Relaxed crystal structures

CuAuTe3 (C2/c), relaxed in r2SCAN:
{"group": "C2/c", "cell": {"a": 9.108, "b": 16.997, "c": 8.717, "beta": 121.95}, "sites": [["Au", "4e", 0, -0.1085, 0.25], ["Au", "4e", 0, 0.6211, 0.25], ["Cu", "8f", 0.152, 0.3659, 0.3842], ["Te", "8f", 0.0201, 0.135, 0.4675], ["Te", "8f", 0.0636, 0.2961, 0.0518], ["Te", "8f", 0.1581, 0.4931, 1.009]]}

CuAuS3 (C2/c), relaxed in r2SCAN:
{"group": "C2/c", "cell": {"a": 7.896, "b": 14.994, "c": 8.204, "beta": 116.83}, "sites": [["Au", "4e", 0, 0.1404, 0.25], ["Au", "4e", 0, 0.6207, 0.25], ["Cu", "8f", 0.162, 0.3622, 0.4332], ["S", "8f", 0.0533, 0.1545, 0.5531], ["S", "8f", 0.0506, 0.2885, 0.0089], ["S", "8f", 0.1218, 0.4928, 0.9821]]}

AgCuS3 (C2/c), relaxed in r2SCAN:
{"group": "C2/c", "cell": {"a": 8.119, "b": 13.669, "c": 8.35, "beta": 122.24}, "sites": [["Ag", "4e", 0, -0.0193, 0.25], ["Ag", "4e", 0, 0.6543, 0.25], ["Cu", "8f", 0.169, 0.3409, 0.4351], ["S", "8f", 0.0385, 0.1222, 0.5061], ["S", "8f", 0.0657, 0.2653, 0.0559], ["S", "8f", 0.115, 0.4994, 0.9836]]}

CuAuSe3 (C2/c), relaxed in r2SCAN:
{"group": "C2/c", "cell": {"a": 8.292, "b": 15.899, "c": 8.568, "beta": 119.63}, "sites": [["Au", "4e", 0, 0.1391, 0.25], ["Au", "4e", 0, 0.619, 0.25], ["Cu", "8f", 0.1589, 0.3609, 0.4344], ["Se", "8f", 0.0555, 0.1484, 0.5577], ["Se", "8f", 0.0634, 0.2921, 0.0184], ["Se", "8f", 0.1388, 0.4921, 0.9935]]}

CuMgSe3 (C2/c), relaxed in r2SCAN:
{"group": "C2/c", "cell": {"a": 8.501, "b": 14.759, "c": 8.271, "beta": 118.09}, "sites": [["Mg", "4e", 0, -0.0051, 0.25], ["Mg", "4e", 0, 0.6436, 0.25], ["Cu", "8f", 0.1513, 0.3556, 0.3934], ["Se", "8f", 0.0392, 0.1192, 0.5123], ["Se", "8f", 0.0696, 0.2769, 0.0599], ["Se", "8f", 0.1387, 0.4935, 0.9902]]}

CuMgS3 (C2/c), relaxed in r2SCAN:
{"group": "C2/c", "cell": {"a": 8.038, "b": 13.855, "c": 8.025, "beta": 120.01}, "sites": [["Mg", "4e", 0, -0.0058, 0.25], ["Mg", "4e", 0, 0.6521, 0.25], ["Cu", "8f", 0.1502, 0.3557, 0.4149], ["S", "8f", 0.0417, 0.1214, 0.5139], ["S", "8f", 0.0643, 0.2661, 0.0549], ["S", "8f", 0.1251, 0.4912, 0.989]]}
